Relaxed point defects in HgIn2Se4 (Fd-3m)

Each is one defect in a periodic cell, named by the atoms that it adds and removes. Nearby atoms may have rearranged, and its site needn't be the most stable one. Unless it was free, the lattice is the bulk crystal's, which may come from another functional.

In in place of one Se atom (Hg8In17Se31, charge +5), relaxed in r2SCAN+rVV10:
56
Lattice="0 0 11.4122 0 -11.4122 0 11.4122 0 0" pbc="T T T"
In 8.516 -8.559 0.015
Se 8.542 -11.271 0.134
Se 11.333 -8.467 0.103
Se 0.157 -2.92 0.104
Se 5.8 -8.692 0.158
Se 2.732 -5.656 0.174
Hg 1.129 -10.732 0.69
Hg 7.252 -4.265 1.364
Se 5.795 -11.25 2.72
Se 2.717 -2.745 2.708
In 8.509 -11.384 2.846
Se 8.574 -8.596 2.808
Se 0.301 -5.847 2.772
In 11.41 -2.807 2.801
Se 11.326 -11.304 2.945
In 5.877 -8.547 2.861
In 11.186 -8.534 2.868
Se 5.602 -5.859 2.92
In 2.993 -5.322 2.871
Se 8.723 -2.722 2.96
Hg 4.38 -1.376 4.399
Hg 10.563 -6.301 5.136
Se 2.971 -5.9 5.508
Se 11.34 -2.831 5.521
Se 0.315 -8.643 5.553
Se 5.611 -8.487 5.55
Se 8.782 -0.073 5.555
In 5.631 -5.73 5.677
In 8.559 -2.792 5.707
Se 2.732 -11.23 5.751
Se 5.845 -2.994 5.795
In 0.051 -0.171 5.838
Se 8.353 -5.495 5.903
In 3.007 -8.533 6.089
Hg 1.54 -4.319 7.09
Hg 7.257 -10.054 7.152
Se 5.844 -5.609 8.413
Se 8.51 -2.968 8.435
In 2.923 -0.088 8.446
Se 0.155 -11.3 8.491
In 5.778 -2.858 8.546
In 0.003 -8.602 8.599
Se 11.341 -5.883 8.581
In 8.557 -5.693 8.611
Se 3.019 -2.813 8.591
Se 5.657 -0.118 8.628
Se 2.72 -8.695 8.665
Se 8.727 -8.444 8.681
Hg 4.394 -7.01 10.042
Hg 9.903 -1.439 9.973
Se 3.171 -0.281 11.124
In 0.049 -5.577 11.247
Se 8.778 -5.849 11.328
In 2.928 -2.961 11.314
Se 5.661 -2.784 11.286
In 5.891 -0.049 11.367

In in place of one Se atom (Hg8In17Se31, charge -1), relaxed in r2SCAN+rVV10:
56
Lattice="0 0 11.4122 0 -11.4122 0 11.4122 0 0" pbc="T T T"
Se 0.124 -3.053 0.003
Se 8.278 -11.228 0.089
In 5.483 -11.41 0.182
Se 5.595 -8.558 0.38
In 3.155 -7.586 1.28
Hg 7.203 -4.3 1.507
Hg 1.769 -9.843 1.7
Se 0.005 -5.542 2.635
Se 2.727 -3.084 2.709
In 11.396 -2.812 2.696
In 8.539 -11.367 2.793
Se 8.655 -8.647 2.774
Se 5.751 -11.196 2.861
Se 8.679 -2.639 2.941
Se 11.365 -0.074 2.857
In 6.077 -8.396 3.057
Se 5.733 -5.712 3.137
In 2.735 -5.702 3.233
Hg 4.297 -1.542 4.166
Hg 10.09 -6.966 4.377
Se 11.316 -2.732 5.48
Se 8.72 -0.044 5.53
In 0.103 -0.012 5.581
Se 0.166 -8.675 5.74
Se 5.491 -8.41 5.654
In 8.585 -2.781 5.7
Se 2.803 -11.273 5.772
Se 2.912 -5.817 5.85
In 5.7 -5.559 5.823
Se 8.454 -5.523 5.82
Se 5.836 -2.84 5.847
In 2.826 -8.532 6.147
Hg 7.093 -10.172 7.103
Hg 1.199 -4.144 7.291
Se 11.406 -11.397 8.361
Se 8.512 -2.86 8.443
In 8.466 -5.613 8.55
Se 5.768 -5.455 8.509
In 11.256 -8.684 8.572
Se 8.557 -8.443 8.615
Se 11.153 -5.886 8.568
Se 2.968 -2.754 8.605
In 5.788 -2.749 8.62
In 2.703 -0.065 8.604
Se 2.569 -8.747 8.732
Se 5.499 -0.076 8.778
Hg 5.376 -8.197 8.996
Hg 9.963 -1.369 10.129
Se 2.706 -5.777 10.807
Se 11.191 -8.557 11.31
In 0.02 -5.829 11.288
Se 8.62 -5.793 11.282
In 8.539 -8.501 11.402
In 2.936 -3.105 11.353
Se 5.643 -2.756 11.384
Se 2.829 -0.335 11.351

In in place of one Se atom (Hg8In17Se31, charge -3), loosely relaxed in r2SCAN+rVV10:
56
Lattice="0 0 11.4122 0 -11.4122 0 11.4122 0 0" pbc="T T T"
In -0.001 -5.83 0.026
In 5.516 -11.322 0.087
Se 8.318 -11.323 0.086
Se 5.74 -8.606 0.146
Se 0.041 -3.03 0.09
Hg 7.208 -4.192 1.286
Hg 1.596 -9.897 1.509
Se 8.482 -8.699 2.716
In 3.045 -5.675 2.712
Se 0.055 -5.611 2.729
Se 2.695 -3.018 2.652
Se 5.745 -11.274 2.804
In 11.341 -2.901 2.847
In 8.484 -0.055 2.81
Se 11.226 -0.171 2.871
In 3.085 -8.394 3.013
Se 8.623 -2.737 2.979
In 5.872 -8.324 3.105
Se 5.838 -5.564 3.085
Hg 4.341 -1.603 4.155
Hg 9.946 -7.101 4.307
In 0.004 -11.38 5.577
Se 3 -5.765 5.633
Se 11.285 -2.751 5.596
Se 8.663 -0.129 5.568
In 3.047 -8.683 5.734
In 8.587 -2.855 5.748
Se 0.056 -8.676 5.798
In 5.649 -5.57 5.824
Se 8.434 -5.56 5.85
Se 2.707 -0.149 5.788
Se 5.835 -8.314 5.856
Se 5.858 -2.863 5.918
Hg 1.455 -4.319 7.107
Hg 7.213 -10.127 7.207
Se 0.041 -11.318 8.377
Se 2.69 -8.747 8.391
In 11.331 -8.565 8.51
Se 5.849 -5.486 8.539
Se 8.475 -2.91 8.499
In 2.768 -0.086 8.485
In 8.574 -5.662 8.557
Se 2.968 -2.76 8.64
Se 8.615 -8.43 8.677
Se 11.275 -5.814 8.659
In 5.748 -2.748 8.656
Se 5.537 -0.048 8.732
Hg 4.35 -7.26 9.806
Hg 10.028 -1.34 10.068
Se 11.221 -8.535 11.24
Se 2.703 -5.618 11.249
Se 2.822 -0.191 11.215
Se 8.656 -5.838 11.282
In 2.766 -2.922 11.311
In 8.48 -8.595 11.363
Se 5.535 -2.675 11.356

In in place of one Se atom (Hg8In17Se31, charge +2, atomic moments summing to 0.7 μB), loosely relaxed in r2SCAN+rVV10:
56
Lattice="0 0 11.4122 0 -11.4122 0 11.4122 0 0" pbc="T T T"
Se 8.47 -11.273 0.131
Se 0.129 -2.96 0.115
Hg 0.341 -11.184 0.226
Se 5.865 -8.659 0.18
Se 2.785 -5.548 0.202
Hg 7.17 -4.286 1.409
In 1.377 -8.795 2.617
Se 5.864 -11.228 2.749
Se 0.231 -5.636 2.738
Se 8.697 -8.623 2.782
Se 2.774 -2.712 2.786
In 8.606 -11.409 2.878
In 6.085 -8.522 2.884
Se 5.577 -5.863 2.941
In 2.945 -5.303 2.897
In 0.01 -2.843 2.861
Se 8.686 -2.743 2.959
Se 11.365 -0.038 2.96
Hg 4.43 -1.258 4.439
Hg 10.081 -6.932 4.483
Se 5.58 -8.466 5.545
Se 2.976 -5.873 5.535
Se 11.328 -2.759 5.584
Se 8.702 -0.085 5.596
In 5.709 -5.719 5.688
In 8.573 -2.804 5.697
In 0.039 -0.042 5.744
Se 0.235 -8.671 5.773
Se 5.838 -2.983 5.807
Se 2.787 -11.205 5.862
Se 8.429 -5.545 5.856
In 2.951 -8.511 6.107
Hg 7.166 -10.002 7.127
Hg 1.467 -4.307 7.101
Se 0.128 -11.294 8.449
Se 5.841 -5.602 8.422
Se 8.453 -2.975 8.432
In 0.011 -8.55 8.567
Se 11.331 -5.825 8.646
In 8.578 -5.713 8.589
In 5.696 -2.856 8.555
In 2.902 -0.005 8.632
Se 2.775 -8.624 8.697
Se 8.687 -8.45 8.661
Se 2.966 -2.758 8.652
Se 5.626 -0.104 8.662
Hg 9.877 -1.465 9.948
Hg 4.433 -6.966 10.152
Se 8.7 -5.808 11.314
Se 5.627 -2.748 11.306
Se 3.014 -0.061 11.348
In 8.607 -8.522 11.41
Se 11.366 -8.448 11.371
In 0.037 -5.664 11.365
In 2.903 -2.778 11.404
In 5.771 -0.013 11.398

In in place of one Se atom (Hg8In17Se31, charge +4, atomic moments summing to 0.7 μB), relaxed in r2SCAN+rVV10:
56
Lattice="0 0 11.4122 0 -11.4122 0 11.4122 0 0" pbc="T T T"
In 8.531 -8.562 0.007
Se 8.533 -11.287 0.12
Se 0.16 -2.925 0.089
Se 5.811 -8.682 0.167
Se 2.747 -5.647 0.171
Hg 1.04 -10.734 0.686
Hg 7.23 -4.272 1.383
Se 5.807 -11.239 2.727
Se 2.741 -2.729 2.706
In 8.526 -11.395 2.846
Se 8.638 -8.611 2.795
Se 0.274 -5.712 2.752
In 11.4 -2.833 2.8
In 5.963 -8.537 2.87
In 11.333 -8.539 2.862
Se 5.591 -5.858 2.925
In 2.979 -5.305 2.87
Se 8.688 -2.733 2.961
Se 11.317 -0.012 2.951
Hg 4.388 -1.385 4.376
Hg 10.593 -6.322 5.106
Se 2.951 -5.899 5.509
Se 11.339 -2.828 5.541
Se 5.598 -8.483 5.551
Se 8.762 -0.085 5.571
Se 0.287 -8.659 5.692
In 5.622 -5.726 5.681
In 8.566 -2.809 5.706
Se 2.747 -11.237 5.762
Se 5.842 -2.994 5.8
In 0.049 -0.165 5.827
Se 8.364 -5.519 5.881
In 2.991 -8.536 6.105
Hg 7.235 -10.032 7.145
Hg 1.518 -4.304 7.106
Se 5.841 -5.606 8.414
Se 8.499 -2.969 8.435
Se 0.157 -11.316 8.485
In 2.924 -0.085 8.469
In 11.405 -8.601 8.569
Se 11.338 -5.863 8.583
In 8.564 -5.695 8.595
In 5.776 -2.855 8.552
Se 3.028 -2.814 8.592
Se 5.653 -0.114 8.635
Se 2.744 -8.698 8.679
Se 8.693 -8.443 8.671
Hg 4.396 -7.032 10.03
Hg 9.926 -1.448 9.963
Se 3.14 -0.249 11.158
Se 8.76 -5.837 11.319
In 0.047 -5.587 11.252
In 2.928 -2.94 11.321
Se 5.657 -2.775 11.293
Se 11.321 -8.46 11.394
In 5.874 -0.035 11.375

In in place of one Se atom (Hg8In17Se31, charge -2, atomic moments summing to 0.6 μB), loosely relaxed in r2SCAN+rVV10:
56
Lattice="0 0 11.4122 0 -11.4122 0 11.4122 0 0" pbc="T T T"
In 0.004 -5.849 0.027
In 5.506 -11.338 0.074
Se 8.301 -11.332 0.076
Se 0.047 -3.058 0.086
Se 5.736 -8.614 0.174
Hg 7.197 -4.218 1.285
Hg 1.542 -9.945 1.46
Se 8.508 -8.69 2.722
Se 0.13 -5.631 2.741
Se 2.7 -2.969 2.68
Se 5.739 -11.243 2.797
In 3 -5.618 2.822
In 11.345 -2.895 2.826
In 8.479 -0.06 2.8
In 3.079 -8.474 2.934
Se 11.213 -0.165 2.852
Se 8.623 -2.767 2.979
In 5.911 -8.345 3.078
Se 5.76 -5.599 3.063
Hg 4.348 -1.553 4.203
Hg 9.976 -7.09 4.32
In 0.01 -11.379 5.556
Se 2.981 -5.77 5.632
Se 11.303 -2.74 5.572
Se 8.668 -0.113 5.552
In 8.594 -2.843 5.747
Se 2.74 -11.406 5.757
Se 0.134 -8.664 5.775
In 3.007 -8.574 5.793
Se 5.764 -8.339 5.82
In 5.678 -5.584 5.815
Se 8.453 -5.563 5.846
Se 5.851 -2.877 5.91
Hg 1.41 -4.31 7.11
Hg 7.201 -10.131 7.19
Se 0.047 -11.319 8.349
Se 2.698 -8.722 8.44
In 11.342 -8.581 8.513
Se 5.843 -5.496 8.525
Se 8.48 -2.92 8.489
In 2.769 -0.081 8.48
Se 8.618 -8.431 8.644
In 8.579 -5.665 8.568
Se 2.962 -2.78 8.622
In 5.744 -2.754 8.649
Se 11.292 -5.836 8.667
Se 5.531 -0.051 8.719
Hg 4.355 -7.211 9.858
Hg 10.028 -1.344 10.062
Se 11.212 -8.555 11.243
Se 2.81 -0.208 11.198
Se 8.66 -5.856 11.297
In 2.769 -2.927 11.32
In 8.478 -8.608 11.352
Se 2.734 -5.648 11.405
Se 5.532 -2.689 11.354

In in place of one Hg atom (Hg7In17Se32, charge +1), relaxed in r2SCAN+rVV10:
56
Lattice="0 0 11.4122 0 -11.4122 0 11.4122 0 0" pbc="T T T"
In 5.723 -11.407 0.005
In 8.535 -8.564 -0.001
In 2.85 -2.865 0.003
Se 8.455 -11.296 0.113
Se 5.805 -8.67 0.107
Se 2.745 -5.598 0.113
Se 0.112 -2.955 0.106
In 1.427 -9.983 1.427
Hg 7.153 -4.3 1.406
Se 5.808 -11.303 2.741
Se 8.47 -8.671 2.737
Se 0.116 -5.617 2.736
Se 2.745 -2.95 2.74
In 8.541 -11.407 2.844
In 5.736 -8.565 2.848
In 2.855 -5.677 2.845
In 0.001 -2.887 2.845
Se 2.93 -8.481 2.928
Se 11.339 -0.077 2.926
Se 5.588 -5.824 2.957
Se 8.676 -2.73 2.956
Hg 9.952 -7.098 4.31
Hg 4.275 -1.419 4.309
Se 5.585 -8.453 5.586
Se 2.959 -5.831 5.577
Se 11.31 -2.731 5.584
Se 8.69 -0.104 5.577
In 2.85 -8.563 5.729
In 5.704 -5.708 5.703
In 8.563 -2.846 5.702
In 0.013 0.001 5.726
Se 2.744 -11.296 5.811
Se 0.114 -8.673 5.793
Se 8.443 -5.585 5.824
Se 5.82 -2.965 5.812
Hg 7.152 -10.005 7.109
Hg 1.444 -4.298 7.113
Se 5.82 -5.595 8.445
Se 8.453 -2.965 8.445
In 2.849 -11.406 8.542
Se 0.111 -11.304 8.457
Se 2.744 -8.668 8.457
In 0.002 -8.565 8.525
In 8.562 -5.707 8.564
In 5.704 -2.847 8.56
Se 8.675 -8.454 8.678
Se 11.31 -5.826 8.679
Se 2.953 -2.729 8.679
Se 5.586 -0.098 8.681
Hg 4.275 -7.101 9.988
Hg 9.954 -1.42 9.994
Se 11.338 -8.485 11.332
Se 8.69 -5.832 11.304
Se 5.587 -2.73 11.309
Se 2.93 -0.074 11.334
In 0.014 -5.687 11.411

One Hg vacancy (Hg15In32Se64, charge -2), relaxed in r2SCAN+rVV10:
111
Lattice="11.4122 -11.4122 0 11.4122 0 11.4122 0 -11.4122 11.4122" pbc="T T T"
Se 8.443 -8.668 2.746
In 8.697 -11.407 2.849
Se 2.739 -2.971 2.754
In 11.41 -14.131 2.859
Se 11.391 -11.432 2.89
Se 5.588 -5.823 2.967
Hg 9.996 -7.142 4.252
Hg 4.266 -1.414 4.254
Se 11.299 -14.157 5.605
Se 8.667 -11.513 5.598
In 11.419 -11.407 5.581
Se 5.592 -8.456 5.597
Se 2.956 -5.818 5.598
In 8.546 -14.261 5.715
In 5.701 -5.709 5.708
In 8.558 -2.852 5.708
Se 14.161 -11.312 5.827
Se 11.512 -8.661 5.822
Se 8.451 -5.603 5.818
Se 5.808 -2.958 5.818
Hg 12.828 -15.691 7.151
Hg 7.127 -10.004 7.156
Se 11.516 -11.309 8.401
Se 14.158 -8.665 8.404
Se 8.449 -14.359 8.462
Se 2.733 -8.664 8.453
Se 5.814 -5.597 8.453
Se 8.445 -2.964 8.455
In 8.545 -17.105 8.56
In 5.704 -14.262 8.559
In 17.113 -14.263 8.566
In 14.248 -11.4 8.564
In 11.424 -8.575 8.558
In 8.558 -5.71 8.566
In 11.402 -19.963 8.686
Se 11.29 -17.217 8.668
Se 14.373 -14.151 8.68
Se 5.586 -11.518 8.678
Se 16.999 -11.523 8.681
In 2.837 -11.4 8.707
Se 8.672 -8.451 8.679
Se 11.299 -5.823 8.679
Hg 10.016 -12.799 10.003
Hg 15.656 -7.16 10
Hg 4.267 -7.138 9.981
Hg 9.993 -1.413 9.98
Se 8.658 -17.217 11.305
Se 5.594 -14.155 11.308
Se 17.003 -14.154 11.31
Se 14.37 -11.518 11.31
Se 11.304 -8.455 11.306
Se 8.668 -5.818 11.311
In 8.671 -19.971 11.414
Se 11.362 -19.927 11.384
In 11.41 -17.235 11.415
In 14.247 -14.269 11.433
In 2.839 -14.137 11.426
Se 2.879 -11.446 11.399
In 5.571 -11.4 11.429
In 17.119 -11.398 11.433
In 8.552 -8.576 11.432
In 11.426 -5.703 11.431
Se 14.156 -17.011 11.523
Se 11.508 -14.416 11.518
Se 8.398 -11.315 11.52
Se 19.859 -11.307 11.521
Se 5.809 -8.657 11.529
Se 17.267 -8.658 11.517
Se 14.164 -5.552 11.519
Se 11.508 -2.961 11.526
Hg 7.122 -15.688 12.846
Hg 18.541 -15.694 12.867
Hg 12.832 -9.986 12.86
Se 11.519 -17.005 14.158
Se 14.157 -14.43 14.167
Se 5.821 -11.3 14.167
Se 17.284 -11.309 14.165
Se 8.391 -8.663 14.169
Se 11.515 -5.542 14.167
In 16.982 -19.97 14.274
Se 14.284 -19.95 14.309
In 14.257 -17.256 14.263
In 11.425 -14.27 14.255
In 8.557 -11.4 14.255
In 17.121 -8.576 14.255
In 14.25 -5.708 14.255
Se 17.002 -17.225 14.383
Se 8.673 -14.152 14.379
Se 20.077 -14.153 14.38
Se 11.301 -11.524 14.378
Se 14.376 -8.453 14.377
Hg 15.651 -12.796 15.637
Hg 10.011 -7.156 15.646
In 14.259 -19.978 16.999
Se 17.009 -19.859 17.02
Se 14.367 -17.224 17.013
Se 11.304 -14.154 17.009
Se 8.67 -11.517 17.011
In 17.114 -17.106 17.129
In 11.427 -11.398 17.125
In 14.248 -8.577 17.125
Se 19.864 -17.013 17.224
Se 17.208 -14.355 17.224
Se 14.163 -11.314 17.286
Se 11.507 -8.657 17.279
Hg 18.537 -21.396 18.565
Hg 12.848 -15.693 18.57
Se 17.213 -17.008 19.874
Se 11.514 -11.295 19.863
Se 20.069 -19.852 20.077
Se 14.371 -14.15 20.087
